Relaxed structures: Pm-3m LiTl(110) on Im-3m Li(110)

2 cells of LiTl(110) on 4 of Li(110), with [1-1-1] along [1-1-1]; the film is strained by +1.3% and +1.3% in the plane and −0.5% along its normal. The learned potential PET-MAD placed the film on the substrate, for up to three pairs of terminations. DFT then relaxed up to 6 Å on each side of the interface, with the rest of the substrate held and the rest of the film rigid, and the same atoms of each slab alone.

The interface (30 Li and 10 Tl atoms), relaxed in r2SCAN+rVV10:
40
Lattice="6.0169 0 0 -2.0057 5.6728 0 0 0 34.56" pbc="T T F"
Li 3 0.017 6.569
Li 6.008 0.017 6.569
Li 1.997 2.853 6.569
Li 5.005 2.853 6.569
Li 1.008 1.421 8.929
Li 4.016 1.421 8.929
Li 0.005 4.258 8.929
Li 3.013 4.258 8.929
Li 0 0 11.345
Li 3.009 0 11.345
Li -1.003 2.836 11.345
Li 2.006 2.836 11.345
Li 1.017 1.412 13.724
Li 3.032 4.237 13.727
Li 4.027 1.401 13.769
Li 0.024 4.247 13.769
Li 2.038 2.813 16.093
Li -1.971 5.653 16.078
Li -0.969 2.816 16.232
Li 1.038 5.65 16.235
Tl 1.056 1.374 18.283
Tl 3.071 4.224 18.278
Li 4.063 1.385 18.593
Li 0.066 4.213 18.596
Li 2.073 2.794 20.75
Li -1.934 5.627 20.758
Tl -0.935 2.789 20.877
Tl 1.074 5.629 20.879
Tl 1.074 1.373 23.242
Li 4.082 1.373 23.242
Li 0.071 4.209 23.242
Tl 3.08 4.209 23.242
Li 2.074 2.79 25.526
Li -1.937 5.626 25.526
Tl -0.933 2.786 25.709
Tl 1.073 5.623 25.709
Tl 1.065 1.37 27.953
Tl 3.07 4.206 27.953
Li 4.074 1.372 28.067
Li 0.063 4.209 28.067

The slab of Im-3m Li(110) alone (20 Li atoms), relaxed in r2SCAN+rVV10:
20
Lattice="6.0169 0 0 -2.0057 5.6728 0 0 0 23.04" pbc="T T F"
Li 3 0.017 6.748
Li 6.008 0.017 6.748
Li 1.997 2.853 6.748
Li 5.005 2.853 6.748
Li 1.008 1.421 9.108
Li 4.016 1.421 9.108
Li 0.005 4.258 9.108
Li 3.013 4.258 9.108
Li 0 0 11.524
Li 3.009 0 11.524
Li -1.003 2.836 11.524
Li 2.006 2.836 11.524
Li 1.008 1.413 13.935
Li 4.017 1.413 13.935
Li 0.005 4.249 13.935
Li 3.014 4.249 13.935
Li -0.996 2.827 16.292
Li 2.013 2.827 16.292
Li -1.998 5.663 16.292
Li 1.01 5.663 16.292

The strained slab of Pm-3m LiTl(110) alone (10 Li and 10 Tl atoms), relaxed in r2SCAN+rVV10:
20
Lattice="6.0169 0 0 -2.0057 5.6728 0 0 0 23.04" pbc="T T F"
Li 4.09 1.363 6.613
Li 0.062 4.215 6.616
Tl 1.082 1.38 6.766
Tl 3.075 4.197 6.766
Tl -0.929 2.784 9.018
Tl 1.079 5.625 9.02
Li 2.081 2.789 9.228
Li -1.927 5.622 9.214
Tl 1.076 1.373 11.525
Li 4.085 1.373 11.525
Li 0.073 4.209 11.525
Tl 3.082 4.209 11.525
Li 2.077 2.789 13.81
Li -1.935 5.626 13.81
Tl -0.93 2.786 13.993
Tl 1.075 5.622 13.993
Tl 1.067 1.369 16.237
Tl 3.073 4.206 16.237
Li 4.076 1.372 16.351
Li 0.065 4.208 16.351
